Relaxed point defects in SrZnSnSe4 (Fdd2)

Each is one defect in a periodic cell, named by the atoms that it adds and removes. Nearby atoms may have rearranged, and its site needn't be the most stable one. Unless it was free, the lattice is the bulk crystal's, which may come from another functional.

Se in place of one Zn atom (Se33Sn8Sr8Zn7, charge +1, atomic moments summing to 0.6 μB), relaxed in r2SCAN+rVV10:
56
Lattice="0 -10.9448 6.5073 0 -10.9448 -6.5073 10.949 0 6.5073" pbc="T T T"
Zn 2.72 -9.333 -3.694
Sn 2.71 -13.416 -3.336
Se 2.755 -6.028 -1.817
Se 4.632 -13.679 -1.654
Se 0.823 -13.705 -1.619
Se 2.748 -10.08 -1.448
Zn 2.739 -3.898 -0.481
Zn 2.745 -14.282 -0.295
Sr 5.518 -10.875 -0.078
Sn 2.716 -7.873 -0.15
Sr 0.016 -10.907 0.017
Sr 10.793 -10.934 0.023
Sn 2.723 -18.902 0.059
Se 0.692 -8.024 1.345
Se 4.771 -7.993 1.324
Se 6.265 -13.611 1.641
Se 8.145 -10.314 1.554
Se 2.694 -0.575 1.555
Se 0.803 -19.131 1.688
Se 4.643 -19.143 1.685
Se 10.09 -13.635 1.661
Se 2.766 -15.358 1.778
Se 2.817 -11.234 1.811
Se 8.229 -6.343 1.811
Se 2.715 -4.61 1.796
Zn 8.176 -12.496 2.798
Sr 5.528 -16.361 3.209
Se 2.912 -8.97 3.214
Sn 8.206 -8.471 3.234
Sr 5.508 -5.483 3.222
Sr 0.004 -16.384 3.26
Sn 2.776 -13.27 3.323
Se 2.751 -6.537 4.484
Se 8.211 -4.715 4.718
Se 8.227 -15.785 4.798
Se 6.306 -19.087 4.894
Se 10.137 -19.118 4.886
Se 0.837 -13.655 4.918
Se 6.276 -8.273 4.882
Se 10.116 -8.237 4.892
Se 8.187 -0.903 4.928
Se 4.677 -13.683 4.954
Se 8.234 -11.809 5.082
Se 2.671 -10.26 5.306
Zn 8.239 -17.975 6.033
Sn 8.24 -13.945 6.485
Zn 8.188 -8.124 6.463
Sn 8.182 -2.951 6.498
Sr 5.53 -10.977 6.59
Se 8.244 -10.189 7.971
Se 6.313 -13.734 8.141
Se 10.151 -13.697 8.148
Se 8.185 -6.372 8.174
Zn 8.227 -13.594 9.725
Sn 8.213 -8.421 9.744
Sr 10.876 -5.475 9.661

Se in place of one Sn atom (Se33Sn7Sr8Zn8, charge +2), loosely relaxed in r2SCAN+rVV10:
56
Lattice="0 -10.9448 6.5073 0 -10.9448 -6.5073 10.949 0 6.5073" pbc="T T T"
Zn 2.727 -9.446 -3.751
Sn 2.703 -13.391 -3.224
Sr 0.046 -5.442 -3.195
Se 2.778 -6.104 -1.734
Se 0.789 -13.667 -1.578
Se 4.616 -13.666 -1.577
Se 2.691 -10.12 -1.452
Zn 2.757 -3.994 -0.413
Sn 2.727 -7.965 -0.082
Zn 2.699 -13.769 0.012
Sr 0.003 -10.989 0.011
Sr 5.448 -10.996 -0.02
Se 1.012 -19.11 1.423
Se 2.726 -11.679 1.548
Se 8.197 -10.288 1.48
Se 4.679 -8.165 1.547
Se 2.706 -0.654 1.511
Se 0.787 -8.16 1.552
Se 2.739 -15.525 1.709
Se 6.286 -13.607 1.658
Se 10.104 -13.601 1.682
Se 8.251 -6.321 1.899
Se 2.709 -4.663 1.971
Se 4.852 -19.273 2.155
Zn 8.183 -12.451 2.784
Zn 2.728 -8.335 3.045
Sr 5.473 -16.295 3.149
Sn 8.201 -8.518 3.228
Sn 2.755 -13.484 3.29
Sr 5.499 -5.464 3.322
Se 5.94 -19.356 4.3
Se 2.596 -6.295 4.572
Se 8.229 -4.709 4.749
Se 8.146 -15.81 4.804
Se 10.182 -8.299 4.787
Se 10.054 -19.176 4.901
Se 6.289 -8.25 4.895
Se 8.211 -0.885 4.946
Se 0.859 -13.739 4.976
Se 4.641 -13.72 4.993
Se 2.687 -9.891 4.969
Se 8.167 -11.82 5.079
Zn 8.726 -17.691 6.172
Zn 8.26 -8.104 6.406
Se 2.815 -7.948 6.358
Sn 8.165 -13.936 6.507
Sn 8.204 -2.934 6.509
Sr 10.917 -0.073 6.454
Sr 5.475 -10.978 6.567
Se 8.272 -10.181 7.894
Se 10.105 -13.752 8.135
Se 8.184 -6.352 8.123
Se 6.273 -13.716 8.19
Sn 8.241 -8.411 9.645
Sr 10.806 -5.403 9.627
Zn 8.221 -13.584 9.747

Se in place of one Sn atom (Se33Sn7Sr8Zn8, charge +1, atomic moments summing to 0.6 μB), loosely relaxed in r2SCAN+rVV10:
56
Lattice="0 -10.9448 6.5073 0 -10.9448 -6.5073 10.949 0 6.5073" pbc="T T T"
Zn 2.67 -9.447 -3.706
Sn 2.723 -13.421 -3.265
Sr 0.069 -5.493 -3.224
Se 2.786 -6.093 -1.711
Se 0.806 -13.661 -1.608
Se 4.631 -13.66 -1.602
Se 2.714 -10.113 -1.406
Zn 2.76 -3.923 -0.449
Se 2.625 -18.945 -0.086
Zn 2.714 -13.784 -0.017
Sr 0.008 -10.981 0.016
Sr 5.468 -10.979 -0.042
Sn 2.745 -7.949 -0.041
Se 2.738 -11.697 1.493
Se 8.196 -10.295 1.483
Se 2.73 -0.647 1.529
Se 6.297 -13.616 1.632
Se 0.815 -8.167 1.601
Se 4.689 -8.177 1.587
Se 0.805 -19.256 1.701
Se 2.741 -15.533 1.691
Se 10.115 -13.621 1.679
Se 2.734 -4.626 1.848
Se 8.24 -6.327 1.889
Se 4.737 -19.245 2.067
Zn 8.192 -12.465 2.768
Sr 5.463 -16.312 3.134
Sn 8.236 -8.519 3.234
Zn 2.755 -8.273 3.15
Sn 2.747 -13.477 3.254
Sr 5.479 -5.47 3.305
Se 5.922 -19.344 4.265
Se 2.716 -6.246 4.632
Se 8.238 -4.713 4.727
Se 8.165 -15.799 4.781
Se 10.048 -19.177 4.9
Se 0.842 -13.725 4.924
Se 4.655 -13.691 4.932
Se 10.174 -8.279 4.856
Se 6.304 -8.244 4.877
Se 8.231 -0.89 4.937
Se 2.705 -9.954 4.977
Se 8.169 -11.816 5.062
Zn 8.701 -17.693 6.156
Zn 8.24 -8.093 6.425
Sn 8.169 -13.931 6.49
Sr 5.443 -10.929 6.539
Sn 8.226 -2.943 6.494
Sr 10.947 -0.051 6.488
Se 8.261 -10.181 7.901
Se 10.109 -13.754 8.12
Se 8.21 -6.337 8.141
Se 6.28 -13.707 8.17
Zn 8.221 -13.591 9.732
Sn 8.216 -8.405 9.651
Sr 10.912 -5.434 9.664

Sr in place of one Se atom (Se31Sn8Sr9Zn8, charge +2), relaxed in r2SCAN+rVV10:
56
Lattice="0 -10.9448 6.5073 0 -10.9448 -6.5073 10.949 0 6.5073" pbc="T T T"
Sn 2.806 -13.403 -3.342
Sr 0.036 -10.907 -3.161
Se 2.781 -6.092 -1.8
Se 0.854 -13.521 -1.663
Se 4.697 -13.542 -1.685
Se 2.732 -10.016 -1.449
Zn 2.828 -3.914 -0.537
Zn 2.81 -13.706 -0.08
Sr 5.592 -10.819 -0.017
Sn 2.79 -7.85 -0.023
Sn 2.171 -18.933 0.13
Se 4.593 -19.044 1.387
Se 2.842 -11.664 1.421
Se 8.494 -10.28 1.524
Se 2.758 -15.48 1.608
Se 6.301 -13.569 1.571
Se 10.149 -13.547 1.597
Se 0.877 -8.067 1.623
Se 4.7 -8.114 1.624
Se 2.59 -0.469 1.566
Se 8.321 -6.265 1.772
Se 2.739 -4.551 1.752
Zn 8.134 -12.557 2.783
Zn 3.495 -20.405 2.898
Sr 5.477 -16.408 3.073
Sn 2.811 -13.443 3.186
Sn 8.198 -8.377 3.162
Sr 0.035 -5.411 3.231
Sr 0.061 -16.341 3.251
Zn 2.789 -8.193 3.281
Sr 5.439 -5.436 3.293
Se 8.225 -15.72 4.697
Se 8.236 -4.68 4.696
Se 10.116 -19.054 4.827
Se 0.878 -13.748 4.829
Se 10.17 -8.256 4.825
Se 6.303 -8.211 4.808
Se 2.725 -6.22 4.777
Se 8.17 -0.853 4.826
Se 6.294 -19.025 4.914
Se 4.71 -13.7 4.852
Se 2.724 -10.007 4.872
Se 8.291 -11.755 5.042
Sr 0.025 -10.98 5.865
Zn 8.231 -17.876 5.985
Sr 5.344 -10.875 6.326
Sn 8.208 -13.925 6.43
Zn 8.179 -8.106 6.437
Sn 8.227 -2.87 6.424
Sr 10.924 -10.886 7.079
Se 8.073 -10.142 7.962
Se 6.27 -13.682 8.056
Se 10.105 -13.734 8.124
Se 8.223 -6.326 8.112
Zn 8.145 -13.589 9.662
Sn 8.156 -8.338 9.708

Sr in place of one Se atom (Se31Sn8Sr9Zn8, charge +4), relaxed in r2SCAN+rVV10:
56
Lattice="0 -10.9448 6.5073 0 -10.9448 -6.5073 10.949 0 6.5073" pbc="T T T"
Zn 3.278 -9.617 -3.613
Sn 2.736 -13.38 -3.328
Se 2.739 -6.077 -1.834
Se 4.651 -13.496 -1.706
Se 0.832 -13.561 -1.617
Se 2.62 -10.037 -1.405
Zn 2.754 -3.923 -0.535
Sn 2.749 -7.826 -0.068
Zn 2.813 -13.685 -0.041
Sr 5.535 -10.817 -0.031
Sr 0.01 -10.934 0.579
Se 2.846 -11.642 1.491
Se 8.382 -10.292 1.548
Se 2.488 -0.477 1.493
Se 2.753 -15.505 1.606
Se 6.229 -13.573 1.562
Se 10.082 -13.526 1.584
Se 4.674 -8.089 1.582
Se 0.815 -8.038 1.576
Se 4.725 -19.102 1.777
Se 8.266 -6.255 1.761
Se 2.67 -4.533 1.769
Zn 8.042 -12.594 2.804
Sr 10.847 -16.308 3.143
Sn 8.103 -8.362 3.128
Zn 2.717 -8.224 3.101
Sr 5.477 -5.331 3.146
Sr 5.507 -16.291 3.185
Sn 2.817 -13.482 3.187
Sr 10.866 -10.993 3.383
Se 2.791 -6.116 4.624
Se 8.21 -15.717 4.725
Se 8.184 -4.685 4.714
Se 0.866 -13.692 4.825
Se 2.825 -9.995 4.839
Se 10.072 -8.26 4.781
Se 8.118 -0.844 4.834
Se 6.266 -19.039 4.897
Se 10.152 -19.008 4.865
Se 4.679 -13.725 4.906
Se 6.304 -8.194 4.995
Se 8.268 -11.772 5.054
Zn 8.203 -17.878 5.976
Sn 3.663 -7.932 6.019
Sr 5.48 -11.088 6.425
Sn 8.155 -2.864 6.424
Sn 8.235 -13.933 6.457
Zn 8.287 -8.132 6.531
Se 8.144 -10.16 8.013
Se 6.284 -13.674 8.073
Se 8.192 -6.329 8.15
Se 10.112 -13.741 8.153
Zn 8.164 -13.589 9.691
Sr 10.946 -16.294 9.813
Sn 8.186 -8.347 9.756
Sr 10.892 -10.955 12.361

Sr in place of one Se atom (Se31Sn8Sr9Zn8, charge -2), loosely relaxed in r2SCAN+rVV10:
56
Lattice="0 -10.9448 6.5073 0 -10.9448 -6.5073 10.949 0 6.5073" pbc="T T T"
Se 2.468 -11.132 -4.85
Zn 3.276 -9.287 -3.346
Se 2.725 -6.267 -2.089
Se 0.797 -13.453 -1.668
Se 4.725 -13.456 -1.714
Se 2.682 -9.897 -1.176
Zn 2.8 -4.161 -0.729
Zn 2.807 -13.629 -0.207
Sr 5.644 -10.848 -0.051
Sn 2.188 -18.924 0.163
Sn 2.774 -7.544 0.201
Se 8.797 -10.393 1.251
Se 2.829 -11.677 1.441
Se 2.78 -5.101 1.445
Se 2.75 -15.477 1.461
Se 4.515 -19.03 1.609
Se 10.203 -13.679 1.635
Se 6.359 -13.548 1.559
Se 4.801 -8.293 1.721
Se 0.841 -8.224 1.816
Se 8.21 -6.4 1.921
Zn 8.2 -12.378 2.63
Sn 2.786 -2.562 2.943
Sr 5.491 -16.38 3.038
Sn 2.782 -13.529 3.115
Sr 10.895 -5.548 3.214
Sn 7.644 -8.707 3.282
Zn 2.86 -8.253 3.299
Sr 5.443 -5.458 3.326
Sr 0.11 -5.439 3.267
Sr 10.945 -10.846 3.364
Se 8.22 -15.75 4.731
Se 8.239 -4.679 4.698
Se 8.244 -0.9 4.708
Se 0.847 -13.863 4.763
Se 4.652 -13.745 4.833
Se 10.043 -8.306 4.832
Se 2.749 -6.227 4.754
Se 6.303 -19.015 4.919
Se 2.79 -10.009 4.916
Se 10.123 -19.036 4.997
Se 8.149 -11.702 4.981
Se 6.118 -7.74 5.358
Sr 0.122 -11.072 5.868
Zn 8.173 -17.873 6.133
Sn 8.155 -13.88 6.377
Sn 8.303 -2.843 6.408
Sr 5.321 -10.648 6.486
Zn 8.221 -8.011 6.462
Sr 10.934 -10.853 6.968
Se 6.221 -13.663 8.029
Se 8.122 -10.118 8.034
Se 10.073 -13.752 8.058
Se 8.34 -6.29 8.238
Zn 8.134 -13.654 9.606
Sn 8.243 -8.321 9.79

Sr in place of one Se atom (Se31Sn8Sr9Zn8, charge +3, atomic moments summing to 0.6 μB), relaxed in r2SCAN+rVV10:
56
Lattice="0 -10.9448 6.5073 0 -10.9448 -6.5073 10.949 0 6.5073" pbc="T T T"
Zn 3.449 -9.534 -3.583
Sn 2.788 -13.394 -3.332
Se 2.779 -6.092 -1.817
Se 4.682 -13.534 -1.683
Se 0.851 -13.543 -1.644
Se 2.714 -10.038 -1.416
Zn 2.822 -3.931 -0.532
Zn 2.809 -13.706 -0.061
Sn 2.521 -18.9 -0.048
Sr 5.582 -10.819 -0.005
Sn 2.783 -7.843 -0.043
Se 4.626 -19.066 1.487
Se 2.837 -11.665 1.458
Se 8.486 -10.279 1.531
Se 2.56 -0.461 1.546
Se 2.753 -15.504 1.607
Se 6.276 -13.562 1.58
Se 10.127 -13.533 1.585
Se 0.858 -8.053 1.599
Se 4.691 -8.101 1.615
Se 8.335 -6.268 1.771
Se 2.734 -4.547 1.767
Zn 8.106 -12.551 2.788
Sr 5.503 -16.356 3.126
Sn 2.806 -13.475 3.187
Sn 8.191 -8.375 3.166
Zn 2.766 -8.184 3.198
Sr 5.498 -5.407 3.234
Sr 0.031 -16.315 3.306
Sr 10.948 -10.951 3.382
Se 8.227 -15.719 4.708
Se 2.726 -6.158 4.687
Se 8.219 -4.68 4.712
Se 10.14 -19.038 4.832
Se 0.884 -13.739 4.847
Se 2.74 -9.993 4.844
Se 10.163 -8.26 4.824
Se 6.296 -8.215 4.812
Se 8.137 -0.85 4.826
Se 6.293 -19.026 4.913
Se 4.7 -13.702 4.867
Se 8.291 -11.762 5.051
Zn 8.233 -17.874 5.985
Sr 5.408 -10.935 6.337
Sn 8.225 -13.93 6.444
Zn 8.18 -8.112 6.437
Sn 8.192 -2.864 6.428
Sr 10.925 -10.899 7.088
Se 8.081 -10.14 7.975
Se 6.274 -13.679 8.054
Se 10.109 -13.733 8.143
Se 8.2 -6.334 8.115
Zn 8.146 -13.589 9.672
Sn 8.167 -8.339 9.725
Sr 10.916 -5.379 9.668
Sr 10.919 -10.998 12.363

Sr in place of one Se atom (Se31Sn8Sr9Zn8, charge -1, atomic moments summing to 0.7 μB), loosely relaxed in r2SCAN+rVV10:
56
Lattice="0 -10.9448 6.5073 0 -10.9448 -6.5073 10.949 0 6.5073" pbc="T T T"
Se 2.442 -11.13 -4.841
Zn 3.32 -9.277 -3.398
Sr 0.006 -10.867 -3.093
Se 0.792 -13.468 -1.651
Se 4.727 -13.482 -1.708
Se 2.684 -9.869 -1.222
Zn 2.8 -4.142 -0.725
Zn 2.805 -13.635 -0.202
Sr 5.58 -10.853 -0.06
Sn 2.189 -18.939 0.141
Sn 2.784 -7.535 0.189
Sr 0.003 -10.889 0.5
Se 2.839 -11.664 1.432
Se 8.631 -10.371 1.406
Se 2.776 -5.095 1.441
Se 4.556 -19.042 1.513
Se 2.742 -15.457 1.488
Se 6.323 -13.564 1.591
Se 10.166 -13.622 1.651
Se 4.806 -8.262 1.713
Se 0.841 -8.221 1.783
Se 8.267 -6.246 1.821
Zn 8.148 -12.47 2.747
Sr 5.477 -16.399 3.038
Sn 2.779 -2.567 2.957
Sn 2.796 -13.495 3.13
Sr 0 -16.4 3.211
Sn 7.878 -8.484 3.18
Sr 0.117 -5.449 3.244
Zn 2.852 -8.262 3.287
Sr 5.419 -5.446 3.312
Se 2.74 -17.197 4.417
Se 8.229 -15.717 4.687
Se 2.764 -6.238 4.746
Se 8.226 -4.685 4.716
Se 0.862 -13.809 4.788
Se 4.668 -13.744 4.841
Se 10.062 -8.254 4.804
Se 8.223 -0.883 4.794
Se 6.306 -19.016 4.921
Se 2.754 -10.03 4.895
Se 10.122 -19.044 4.973
Se 8.191 -11.726 5.05
Se 6.167 -8.015 5.174
Sr 0.093 -11.036 5.935
Zn 8.193 -17.843 6.053
Sn 8.173 -13.915 6.416
Sn 8.255 -2.865 6.444
Sr 5.272 -10.799 6.478
Zn 8.215 -8.092 6.471
Se 8.116 -10.148 8.025
Se 6.229 -13.676 8.056
Se 10.061 -13.727 8.12
Se 8.304 -6.328 8.191
Zn 8.116 -13.621 9.66
Sn 8.228 -8.345 9.776

Sr in place of one Se atom (Se31Sn8Sr9Zn8, charge -3, atomic moments summing to 0.7 μB), loosely relaxed in r2SCAN+rVV10:
56
Lattice="0 -10.9448 6.5073 0 -10.9448 -6.5073 10.949 0 6.5073" pbc="T T T"
Se 2.363 -11.022 -4.91
Zn 3.234 -9.255 -3.348
Se 0.822 -13.486 -1.748
Se 4.771 -13.53 -1.652
Se 2.674 -9.989 -1.222
Zn 2.779 -4.192 -0.729
Zn 2.791 -13.636 -0.241
Sr 5.613 -10.857 -0.051
Sn 2.183 -18.945 0.144
Sn 2.829 -7.577 0.191
Sr 0.01 -10.809 0.459
Se 8.763 -10.393 1.242
Se 2.736 -15.473 1.411
Se 2.817 -11.69 1.435
Se 2.774 -5.017 1.492
Se 4.51 -19.03 1.614
Se 10.189 -13.682 1.636
Se 6.354 -13.553 1.574
Se 4.917 -8.368 1.832
Se 0.83 -8.246 1.864
Se 8.212 -6.438 1.956
Zn 8.189 -12.373 2.63
Sn 2.892 -2.487 2.896
Sr 5.473 -16.384 3.043
Sn 2.767 -13.557 3.099
Sr 10.896 -5.535 3.223
Sn 7.598 -8.751 3.312
Zn 2.884 -8.252 3.27
Sr 0.138 -5.463 3.261
Sr 5.442 -5.49 3.322
Sr 10.924 -10.836 3.367
Se 2.702 -17.164 4.345
Se 8.218 -15.76 4.744
Se 8.238 -4.671 4.692
Se 8.233 -0.896 4.7
Se 0.836 -13.848 4.765
Se 4.633 -13.746 4.829
Se 2.773 -6.23 4.752
Se 6.309 -19.018 4.924
Se 2.793 -10.012 4.888
Se 10.087 -8.292 4.866
Se 10.124 -19.021 5.05
Se 8.12 -11.659 4.969
Se 6.147 -7.736 5.39
Sr 0.106 -11.051 5.86
Zn 8.165 -17.872 6.161
Sn 8.149 -13.854 6.36
Sn 8.289 -2.836 6.408
Sr 5.298 -10.641 6.494
Zn 8.263 -8.01 6.471
Se 6.21 -13.657 8.027
Se 10.072 -13.74 8.05
Se 8.129 -10.117 8.04
Se 8.351 -6.292 8.253
Zn 8.131 -13.65 9.597
Sn 8.27 -8.324 9.808

Sr in place of one Sn atom (Se32Sn7Sr9Zn8, charge -2), loosely relaxed in r2SCAN+rVV10:
56
Lattice="0 -10.9448 6.5073 0 -10.9448 -6.5073 10.949 0 6.5073" pbc="T T T"
Se 0.612 -8.435 -4.563
Zn 2.714 -9.362 -3.72
Sn 2.715 -13.474 -3.368
Se 0.806 -13.662 -1.676
Se 4.65 -13.659 -1.705
Se 2.755 -6.117 -1.715
Se 2.748 -10.092 -1.415
Zn 2.739 -3.804 -0.617
Zn 2.742 -13.856 -0.124
Sr 5.519 -10.924 -0.062
Sn 2.749 -7.961 0.002
Sr 2.74 -18.568 0.157
Se 2.757 -11.735 1.279
Se 2.706 -0.648 1.514
Se 6.314 -13.659 1.628
Se 10.131 -13.628 1.63
Se 8.205 -10.325 1.553
Se 0.822 -8.216 1.626
Se 4.658 -8.228 1.65
Se 2.71 -4.553 1.579
Se 2.769 -15.502 1.682
Se 8.273 -6.336 1.874
Se 4.838 -19.409 1.965
Zn 8.216 -12.502 2.775
Sr 0.09 -16.532 3.221
Sr 5.437 -16.536 3.201
Sn 2.762 -13.31 3.213
Sr 5.423 -5.495 3.179
Sn 8.336 -8.491 3.268
Zn 2.727 -8.295 3.352
Se 2.706 -6.045 4.346
Se 8.228 -4.709 4.688
Se 10.132 -19.114 4.849
Se 8.214 -15.803 4.784
Se 0.799 -13.69 4.776
Se 4.701 -13.699 4.804
Se 6.303 -8.259 4.845
Se 2.716 -10.142 4.887
Se 8.242 -0.897 4.924
Se 6.365 -19.069 5.146
Se 8.174 -11.808 5.067
Se 10.077 -8.2 5.102
Zn 8.346 -17.965 6.101
Sr 0.065 -10.856 6.447
Sn 8.208 -13.953 6.456
Sr 5.352 -10.891 6.49
Sr 10.937 -10.934 6.511
Zn 8.091 -8.142 6.542
Sn 8.225 -2.954 6.477
Se 8.191 -10.225 8.012
Se 6.299 -13.727 8.119
Se 10.124 -13.743 8.113
Se 8.132 -6.389 8.244
Sr 10.942 -5.474 9.634
Zn 8.214 -13.59 9.706
Sn 8.087 -8.456 9.802

Sr in place of one Sn atom (Se32Sn7Sr9Zn8, charge -1, atomic moments summing to 0.7 μB), relaxed in r2SCAN+rVV10:
56
Lattice="0 -10.9448 6.5073 0 -10.9448 -6.5073 10.949 0 6.5073" pbc="T T T"
Zn 2.71 -9.346 -3.779
Sn 2.714 -13.386 -3.281
Sr 0.081 -5.59 -3.268
Se 4.651 -13.692 -1.656
Se 2.758 -6.155 -1.707
Se 0.802 -13.693 -1.63
Se 2.749 -10.135 -1.465
Zn 2.746 -3.939 -0.586
Zn 2.739 -13.828 -0.07
Sr 5.529 -10.938 -0.062
Sn 2.75 -8.028 -0.031
Sr 2.762 -18.394 0.116
Se 2.756 -11.734 1.341
Se 2.704 -0.669 1.493
Se 6.313 -13.659 1.64
Se 10.137 -13.609 1.639
Se 8.209 -10.325 1.552
Se 0.807 -8.229 1.585
Se 4.669 -8.241 1.614
Se 2.77 -15.503 1.709
Se 2.711 -4.56 1.749
Se 4.807 -19.364 1.913
Se 0.649 -19.324 1.875
Se 8.297 -6.337 1.856
Zn 8.209 -12.499 2.786
Sr 5.448 -16.532 3.217
Zn 2.725 -8.43 3.228
Sr 5.556 -5.484 3.167
Sn 2.762 -13.325 3.272
Sn 8.311 -8.488 3.255
Se 2.689 -6.091 4.099
Se 8.249 -4.708 4.712
Se 10.141 -19.082 4.834
Se 8.18 -15.787 4.8
Se 6.295 -8.236 4.846
Se 0.826 -13.729 4.868
Se 4.681 -13.737 4.888
Se 2.718 -10.07 4.945
Se 8.249 -0.895 4.927
Se 6.368 -19.083 5.111
Se 8.165 -11.803 5.075
Se 10.079 -8.222 5.061
Zn 8.328 -17.961 6.083
Sn 8.2 -13.939 6.475
Sr 10.929 -10.951 6.51
Sr 5.36 -10.865 6.499
Sr 0.053 -10.818 6.451
Zn 8.113 -8.147 6.525
Sn 8.228 -2.941 6.489
Se 8.186 -10.221 8.003
Se 6.296 -13.712 8.144
Se 10.128 -13.745 8.121
Se 8.108 -6.384 8.215
Sr 10.796 -5.448 9.601
Zn 8.227 -13.592 9.719
Sn 8.105 -8.447 9.784

Zn in place of one Se atom (Se31Sn8Sr8Zn9, charge +2), loosely relaxed in r2SCAN+rVV10:
56
Lattice="0 -10.9448 6.5073 0 -10.9448 -6.5073 10.949 0 6.5073" pbc="T T T"
Zn 3.299 -9.617 -3.548
Sn 2.685 -13.386 -3.242
Sr 0.131 -5.375 -3.068
Se 2.839 -6.13 -1.704
Se 0.783 -13.623 -1.588
Se 4.629 -13.57 -1.609
Se 2.834 -10.091 -1.315
Zn 2.883 -3.973 -0.433
Zn 2.714 -13.759 -0.024
Sn 2.845 -7.911 0.048
Sn 2.118 -19.038 0.123
Sr 0.012 -10.945 0.092
Sr 5.592 -10.892 0.09
Se 4.348 -19.051 1.508
Se 10.186 -13.708 1.543
Se 2.78 -11.696 1.484
Se 8.653 -10.199 1.507
Se 0.874 -8.152 1.624
Se 2.645 -0.562 1.585
Se 2.743 -15.527 1.68
Se 6.399 -13.522 1.699
Se 8.783 -6.485 1.688
Se 4.727 -8.109 1.755
Se 2.738 -4.577 1.866
Zn 8.425 -12.562 2.802
Sr 5.446 -16.364 3.14
Sn 2.804 -13.474 3.233
Sn 8.345 -8.494 3.343
Zn 2.734 -8.253 3.298
Sr 5.321 -5.434 3.488
Se 10.113 -19.192 4.716
Se 8.224 -15.713 4.711
Se 8.188 -4.731 4.677
Se 6.332 -8.239 4.828
Se 0.928 -13.821 4.93
Se 4.71 -13.727 4.904
Se 2.664 -10.048 4.949
Se 2.575 -6.289 4.858
Se 8.206 -0.896 4.902
Se 6.231 -19.078 4.981
Se 8.219 -11.776 5.047
Se 10.216 -8.185 5.003
Zn 8.112 -17.825 5.882
Sr 0.097 -11.244 6.141
Sr 5.337 -10.963 6.405
Sn 8.221 -13.918 6.48
Zn 8.205 -8.104 6.492
Sn 8.2 -2.953 6.453
Zn 10.315 -19.128 7.206
Se 8.08 -10.21 7.924
Se 6.274 -13.79 8.105
Se 10.123 -13.705 8.155
Se 8.125 -6.399 8.224
Zn 8.166 -13.592 9.685
Sn 8.014 -8.482 9.721
Sr 10.943 -5.445 9.697

Zn in place of one Se atom (Se31Sn8Sr8Zn9, charge +4), relaxed in r2SCAN+rVV10:
56
Lattice="0 -10.9448 6.5073 0 -10.9448 -6.5073 10.949 0 6.5073" pbc="T T T"
Se 2.322 -11.304 -4.875
Sn 2.592 -13.339 -3.316
Zn 1.215 -9.999 -3.245
Se 2.764 -6.205 -1.804
Se 4.561 -13.561 -1.737
Se 0.726 -13.585 -1.626
Se 2.885 -9.987 -1.433
Zn 2.79 -3.824 -0.478
Zn 2.696 -13.782 -0.109
Sr 5.517 -10.991 0.022
Sn 2.606 -7.879 0.115
Se 2.705 -11.712 1.422
Se 8.264 -10.359 1.364
Se 4.785 -19.093 1.564
Se 2.733 -15.583 1.6
Se 6.279 -13.597 1.598
Se 10.087 -13.646 1.559
Se 0.682 -8.162 1.689
Se 4.59 -8.142 1.654
Se 8.271 -6.338 1.794
Se 2.661 -4.544 1.784
Zn 8.224 -12.483 2.734
Sn 8.316 -8.552 3.042
Sr 5.567 -16.19 3.081
Sn 2.712 -13.512 3.148
Sr 10.815 -16.303 3.153
Zn 2.648 -8.298 3.182
Sr 5.494 -5.404 3.158
Zn 4.053 -19.151 3.868
Se 10.575 -8.56 4.269
Se 2.696 -6.111 4.593
Se 8.171 -15.741 4.725
Se 6.361 -8.351 4.68
Se 8.19 -4.797 4.682
Se 4.621 -13.697 4.842
Se 8.098 -0.97 4.836
Se 6.303 -19.134 4.948
Se 10.12 -19.097 4.903
Se 0.838 -13.822 4.853
Se 8.151 -11.765 5.024
Se 2.677 -9.957 4.99
Zn 8.33 -17.81 6.003
Sn 3.068 -7.842 6.295
Sn 8.163 -13.9 6.418
Sn 8.165 -3.004 6.434
Sr 5.379 -11.077 6.461
Zn 7.646 -8.132 6.648
Sr 10.852 -10.981 6.656
Se 8.096 -10.182 7.947
Se 6.226 -13.729 8.064
Se 10.065 -13.717 8.099
Se 8.172 -6.383 8.168
Sr 10.935 -16.327 9.686
Zn 8.139 -13.663 9.664
Sn 8.214 -8.436 9.759
Sr 10.798 -11.133 12.628

Zn in place of one Se atom (Se31Sn8Sr8Zn9, charge -2), loosely relaxed in r2SCAN+rVV10:
56
Lattice="0 -10.9448 6.5073 0 -10.9448 -6.5073 10.949 0 6.5073" pbc="T T T"
Zn 2.723 -9.682 -3.83
Sn 2.713 -13.448 -3.386
Se 4.674 -13.623 -1.764
Se 0.78 -13.638 -1.731
Se 2.767 -6.085 -1.716
Zn 2.736 -10.462 -1.635
Zn 2.744 -3.921 -0.546
Sn 2.777 -8.161 -0.176
Zn 2.744 -13.801 -0.13
Sn 2.713 -18.96 -0.027
Sr 5.711 -10.827 0.12
Se 2.77 -11.438 0.593
Se 2.709 -0.839 1.237
Se 4.608 -19.282 1.634
Se 8.363 -10.328 1.627
Se 0.797 -8.134 1.648
Se 0.83 -19.289 1.65
Se 2.764 -15.3 1.729
Se 10.1 -13.657 1.737
Se 6.303 -13.597 1.655
Se 4.724 -8.12 1.685
Se 2.713 -4.671 1.779
Se 8.306 -6.332 1.887
Zn 8.209 -12.535 2.85
Zn 2.748 -8.259 3.133
Sr 5.323 -16.332 3.22
Sr 0.211 -16.368 3.254
Sn 2.756 -13.006 3.316
Sn 8.281 -8.465 3.293
Sr 5.446 -5.495 3.254
Se 2.717 -6.22 4.709
Se 8.226 -4.738 4.749
Se 8.195 -15.817 4.813
Se 2.712 -10.049 4.862
Se 6.338 -8.268 4.921
Se 6.24 -19.085 4.978
Se 10.063 -19.123 4.959
Se 0.759 -13.802 4.973
Se 4.738 -13.798 4.996
Se 10.169 -8.268 4.998
Se 8.248 -0.91 4.959
Se 8.178 -11.822 5.124
Zn 8.187 -17.967 6.114
Sr 0.034 -11.02 6.373
Sr 5.386 -11.026 6.417
Sn 8.157 -13.977 6.506
Zn 8.198 -8.134 6.538
Sn 8.248 -2.967 6.524
Sr 10.772 -10.91 6.736
Se 10.118 -13.736 8.136
Se 8.078 -10.194 8.062
Se 6.315 -13.731 8.231
Se 8.128 -6.371 8.235
Sr 10.932 -5.497 9.704
Zn 8.246 -13.627 9.764
Sn 8.145 -8.4 9.813
